Relaxed structures: P63/mmc SrCuAs(11-20) on I4/mmm Rb2HgO2(110)

2 cells of SrCuAs(11-20) on 3 of Rb2HgO2(110), with [1-101] along [3-3-1]; the film is strained by +1.8% and −2.9% in the plane and +0.4% along its normal. The learned potential PET-MAD placed the film on the substrate, for up to three pairs of terminations. DFT then relaxed up to 6 Å on each side of the interface, with the rest of the substrate held and the rest of the film rigid, and the same atoms of each slab alone.

The interface (44 As, 44 Cu, 21 Hg, 42 O, 42 Rb and 44 Sr atoms), relaxed in r2SCAN+rVV10:
237
Lattice="-8.6702 -7.1313 0 8.6702 -7.1313 0 0 0 56" pbc="T T F"
Rb -2.894 -11.837 7.115
Rb 2.886 -11.837 7.115
Rb -0.002 -9.56 7.119
Rb -0.004 -4.705 7.115
Rb -2.891 -2.429 7.119
Rb 2.889 -2.429 7.119
O -0.006 -12.297 7.192
O -2.892 -9.101 7.192
O 2.888 -9.101 7.192
Hg -2.891 -7.133 7.18
Hg 2.889 -7.133 7.18
O -2.896 -5.165 7.192
O 2.884 -5.165 7.192
O -0.002 -1.969 7.192
Hg -0.001 -0.002 7.18
O -5.782 -9.1 9.983
O -0.001 -9.1 9.983
O 5.779 -9.1 9.983
Hg -5.782 -7.131 9.986
Hg -0.002 -7.131 9.986
Hg 5.778 -7.131 9.986
O -5.789 -5.162 9.977
O -0.009 -5.162 9.977
O 5.772 -5.162 9.977
Rb -0.003 -11.867 10.051
Rb -2.892 -9.525 10.05
Rb 2.888 -9.525 10.05
Rb -2.894 -4.735 10.051
Rb 2.886 -4.735 10.051
Rb -0.002 -2.394 10.05
O 0 -12.279 12.927
Rb -2.89 -11.876 12.927
Rb 2.89 -11.876 12.927
Rb 0 -9.518 12.927
O -2.89 -9.115 12.927
O 2.89 -9.115 12.927
Hg -2.89 -7.131 12.927
Hg 2.89 -7.131 12.927
O -2.89 -5.147 12.927
O 2.89 -5.147 12.927
Rb 0 -4.745 12.927
Rb -2.89 -2.386 12.927
Rb 2.89 -2.386 12.927
O 0 -1.984 12.927
Hg 0 0 12.927
Rb 0 -11.876 15.817
Rb -2.89 -9.518 15.817
Rb 2.89 -9.518 15.817
O -5.78 -9.115 15.817
O 0 -9.115 15.817
O 5.78 -9.115 15.817
Hg -5.78 -7.131 15.817
Hg 0 -7.131 15.817
Hg 5.78 -7.131 15.817
O -5.78 -5.147 15.817
O 0 -5.147 15.817
O 5.78 -5.147 15.817
Rb -2.89 -4.745 15.817
Rb 2.89 -4.745 15.817
Rb 0 -2.386 15.817
O 0 -12.279 18.707
Rb -2.89 -11.876 18.707
Rb 2.89 -11.876 18.707
Rb 0 -9.518 18.707
O -2.89 -9.115 18.707
O 2.89 -9.115 18.707
Hg -2.89 -7.131 18.707
Hg 2.89 -7.131 18.707
O -2.89 -5.147 18.707
O 2.89 -5.147 18.707
Rb 0 -4.745 18.707
Rb -2.89 -2.386 18.707
Rb 2.89 -2.386 18.707
O 0 -1.984 18.707
Hg 0 0 18.707
Rb -0.001 -11.871 21.539
Rb 2.981 -9.507 21.522
O 5.782 -9.038 21.494
Rb -2.888 -4.901 21.545
Rb 2.899 -4.741 21.543
Rb -0.086 -2.377 21.523
Rb -2.889 -9.294 21.566
Hg 5.783 -7.063 21.583
O -5.861 -9.108 21.708
O 0.085 -9.108 21.712
Hg -5.84 -7.119 21.715
Hg 0.063 -7.119 21.718
O 5.784 -5.083 21.673
O -5.836 -5.13 21.79
O 0.061 -5.131 21.791
O -2.884 -6.802 23.363
Rb -2.887 -2.598 24.203
Rb 1.006 -9.667 24.428
Rb 1.897 -2.542 24.424
Rb -2.848 -11.874 24.48
Hg -2.883 -8.102 24.821
Rb -5.412 -5.737 24.85
Rb -0.364 -5.726 24.848
O 3.53 -8.98 25.269
O -0.627 -1.869 25.266
Hg 3.188 -6.95 25.726
Hg 8.38 -6.967 25.734
O 0.374 -12.034 25.899
O 2.511 -4.899 25.904
O -2.885 -9.493 26.256
Sr -0.847 -10.371 27.442
Sr 3.547 -10.015 27.446
As -2.888 -5.329 27.41
Sr 3.744 -3.241 27.437
Sr -0.648 -2.89 27.447
Cu 1.307 -12.636 27.596
As -6.89 -7.902 27.572
As 1.116 -7.903 27.573
Cu -2.887 -7.731 27.574
Cu 1.586 -5.508 27.6
As 5.781 -5.532 27.643
Cu 5.786 -7.741 27.903
As 1.458 -11.402 29.647
Sr -5 -6.606 29.574
Sr -0.774 -6.607 29.575
Cu -2.887 -4.36 29.616
As 1.438 -4.271 29.649
Cu -2.887 -11.46 29.735
As -2.888 -9.054 29.68
As 5.784 -9.139 29.708
Cu 1.346 -9.016 29.677
Sr 3.529 -6.681 29.69
Sr 8.038 -6.68 29.689
Cu 1.55 -1.885 29.676
Cu 1.468 -12.6 31.769
Sr 3.597 -10.253 31.753
Sr -0.727 -10.229 31.753
As -7.217 -7.864 31.807
Cu -2.887 -7.875 31.778
As 1.444 -7.864 31.808
Cu 5.784 -7.879 31.783
As -2.887 -5.484 31.796
Cu 1.428 -5.469 31.769
As 5.784 -5.502 31.819
Sr -0.701 -3.122 31.753
Sr 3.623 -3.098 31.753
Cu -2.885 -11.445 33.903
As 1.447 -11.439 33.901
As -2.89 -9.049 33.903
Cu 1.449 -9.046 33.904
As 5.78 -9.049 33.903
Sr -5.054 -6.68 33.902
Sr -0.72 -6.68 33.903
Sr 3.616 -6.68 33.902
Sr 7.951 -6.68 33.903
Cu -2.885 -4.314 33.903
As 1.447 -4.308 33.901
Cu 1.449 -1.915 33.904
Cu 1.449 -12.612 36.034
Sr -0.72 -10.245 36.033
Sr 3.616 -10.246 36.032
As -7.223 -7.873 36.032
Cu -2.885 -7.879 36.033
As 1.447 -7.873 36.032
Cu 5.786 -7.879 36.033
As -2.89 -5.483 36.033
Cu 1.449 -5.481 36.034
As 5.78 -5.483 36.033
Sr -0.72 -3.114 36.033
Sr 3.616 -3.115 36.032
Cu -2.885 -11.445 38.163
As 1.447 -11.439 38.162
As -2.89 -9.049 38.164
Cu 1.449 -9.046 38.164
As 5.78 -9.049 38.164
Sr -5.054 -6.68 38.163
Sr -0.72 -6.68 38.163
Sr 3.616 -6.68 38.163
Sr 7.951 -6.68 38.163
Cu -2.885 -4.314 38.163
As 1.447 -4.308 38.162
Cu 1.449 -1.915 38.164
Cu 1.449 -12.612 40.294
Sr -0.72 -10.245 40.293
Sr 3.616 -10.246 40.293
As -7.223 -7.873 40.292
Cu -2.885 -7.879 40.293
As 1.447 -7.873 40.292
Cu 5.786 -7.879 40.293
As -2.89 -5.483 40.294
Cu 1.449 -5.481 40.294
As 5.78 -5.483 40.294
Sr -0.72 -3.114 40.293
Sr 3.616 -3.115 40.293
Cu -2.885 -11.445 42.423
As 1.447 -11.439 42.422
As -2.89 -9.049 42.424
Cu 1.449 -9.046 42.424
As 5.78 -9.049 42.424
Sr -5.054 -6.68 42.423
Sr -0.72 -6.68 42.423
Sr 3.616 -6.68 42.423
Sr 7.951 -6.68 42.423
Cu -2.885 -4.314 42.423
As 1.447 -4.308 42.422
Cu 1.449 -1.915 42.424
Cu 1.45 -12.609 44.545
Sr -0.719 -10.245 44.53
Sr 3.615 -10.244 44.531
As -7.225 -7.871 44.524
Cu -2.884 -7.879 44.545
As 1.445 -7.871 44.524
Cu 5.786 -7.879 44.545
As -2.89 -5.484 44.528
Cu 1.45 -5.478 44.545
As 5.78 -5.484 44.528
Sr -0.719 -3.114 44.53
Sr 3.615 -3.113 44.531
Cu -2.884 -11.508 46.67
As 1.447 -11.38 46.675
As -2.888 -9.106 46.673
As 5.782 -9.106 46.673
Cu 1.452 -8.98 46.666
Sr -5.055 -6.676 46.656
Sr -0.718 -6.677 46.658
Sr 3.615 -6.676 46.656
Sr 7.952 -6.677 46.658
Cu -2.884 -4.376 46.67
As 1.447 -4.249 46.675
Cu 1.452 -1.848 46.666
Cu 1.45 -12.896 48.456
Cu -2.887 -7.587 48.451
Cu 5.783 -7.587 48.451
Cu 1.45 -5.765 48.456
Sr -0.722 -10.245 48.798
Sr 3.615 -10.238 48.798
Sr -0.722 -3.114 48.798
Sr 3.615 -3.106 48.798
As -7.231 -8.02 48.851
As 1.44 -8.02 48.851
As -2.893 -5.333 48.86
As 5.777 -5.333 48.86

The strained slab of P63/mmc SrCuAs(11-20) alone (44 As, 44 Cu and 44 Sr atoms), relaxed in r2SCAN+rVV10:
132
Lattice="-8.6702 -7.1313 0 8.6702 -7.1313 0 0 0 34.56" pbc="T T F"
Sr -0.719 -10.25 6.636
Sr 3.616 -10.248 6.636
As -7.222 -8.024 6.612
As 1.448 -8.024 6.613
As -2.887 -5.345 6.611
As 5.783 -5.345 6.611
Sr -0.719 -3.119 6.636
Sr 3.616 -3.117 6.636
Cu 1.45 -12.897 6.974
Cu -2.884 -7.602 6.975
Cu 5.785 -7.602 6.975
Cu 1.449 -5.766 6.974
Cu -2.885 -11.503 8.793
As 1.449 -11.385 8.765
As -2.886 -9.115 8.766
As 5.784 -9.115 8.766
Cu 1.449 -8.998 8.794
Sr -5.054 -6.684 8.774
Sr -0.718 -6.684 8.776
Sr 3.616 -6.684 8.775
Sr 7.953 -6.684 8.775
Cu -2.885 -4.371 8.793
As 1.449 -4.253 8.765
Cu 1.45 -1.867 8.794
Cu 1.449 -12.618 10.893
Sr -0.719 -10.25 10.891
Sr 3.617 -10.25 10.891
As -7.221 -7.874 10.922
Cu -2.885 -7.882 10.893
As 1.449 -7.874 10.923
Cu 5.785 -7.882 10.893
As -2.886 -5.494 10.922
Cu 1.449 -5.487 10.893
As 5.784 -5.495 10.922
Sr -0.719 -3.118 10.891
Sr 3.617 -3.119 10.891
Cu -2.883 -11.45 13.021
As 1.448 -11.445 13.02
As -2.889 -9.054 13.021
Cu 1.45 -9.052 13.022
As 5.781 -9.054 13.021
Sr -5.053 -6.686 13.02
Sr -0.718 -6.685 13.021
Sr 3.618 -6.686 13.02
Sr 7.952 -6.685 13.021
Cu -2.883 -4.319 13.021
As 1.448 -4.313 13.02
Cu 1.45 -1.921 13.022
As -7.222 -7.879 15.15
As 1.448 -7.879 15.15
Cu 1.45 -12.617 15.152
Sr -0.718 -10.251 15.151
Sr 3.618 -10.251 15.151
Cu -2.883 -7.885 15.151
Cu 5.787 -7.885 15.151
As -2.889 -5.489 15.152
Cu 1.45 -5.486 15.152
As 5.781 -5.489 15.152
Sr -0.718 -3.12 15.151
Sr 3.618 -3.12 15.151
Cu -2.883 -11.45 17.281
As 1.448 -11.445 17.28
As -2.889 -9.054 17.282
Cu 1.45 -9.052 17.282
As 5.781 -9.054 17.282
Sr -5.053 -6.686 17.281
Sr -0.718 -6.685 17.281
Sr 3.618 -6.686 17.281
Sr 7.952 -6.685 17.281
Cu -2.883 -4.319 17.281
As 1.448 -4.313 17.28
Cu 1.45 -1.921 17.282
Cu 1.45 -12.617 19.412
Sr -0.718 -10.251 19.411
Sr 3.618 -10.251 19.411
As -7.222 -7.879 19.41
Cu -2.883 -7.885 19.411
As 1.448 -7.879 19.41
Cu 5.787 -7.885 19.411
As -2.889 -5.489 19.412
Cu 1.45 -5.486 19.412
As 5.781 -5.489 19.412
Sr -0.718 -3.12 19.411
Sr 3.618 -3.12 19.411
Cu -2.883 -11.45 21.542
As 1.448 -11.445 21.54
As -2.889 -9.054 21.542
Cu 1.45 -9.052 21.543
As 5.781 -9.054 21.542
Sr -5.053 -6.686 21.541
Sr -0.718 -6.685 21.541
Sr 3.618 -6.686 21.541
Sr 7.952 -6.685 21.541
Cu -2.883 -4.319 21.542
As 1.448 -4.313 21.54
Cu 1.45 -1.921 21.543
Sr -0.718 -10.251 23.648
Sr 3.617 -10.249 23.649
As -7.224 -7.877 23.642
As 1.446 -7.877 23.642
As -2.889 -5.489 23.646
As 5.781 -5.489 23.646
Sr -0.718 -3.12 23.648
Sr 3.617 -3.118 23.649
Cu 1.451 -12.615 23.663
Cu -2.883 -7.885 23.663
Cu 5.787 -7.885 23.663
Cu 1.451 -5.483 23.663
Cu -2.883 -11.513 25.788
As 1.448 -11.386 25.793
As -2.886 -9.111 25.792
As 5.784 -9.111 25.792
Cu 1.453 -8.985 25.784
Sr -5.054 -6.682 25.775
Sr -0.717 -6.683 25.776
Sr 3.616 -6.682 25.775
Sr 7.953 -6.683 25.776
Cu -2.883 -4.382 25.788
As 1.448 -4.255 25.793
Cu 1.453 -1.854 25.784
Cu 1.451 -12.902 27.574
Cu -2.886 -7.592 27.569
Cu 5.784 -7.592 27.569
Cu 1.451 -5.771 27.574
Sr -0.721 -10.251 27.916
Sr 3.616 -10.243 27.916
Sr -0.721 -3.119 27.916
Sr 3.616 -3.112 27.916
As -7.229 -8.026 27.969
As 1.441 -8.026 27.969
As -2.892 -5.338 27.978
As 5.778 -5.338 27.978
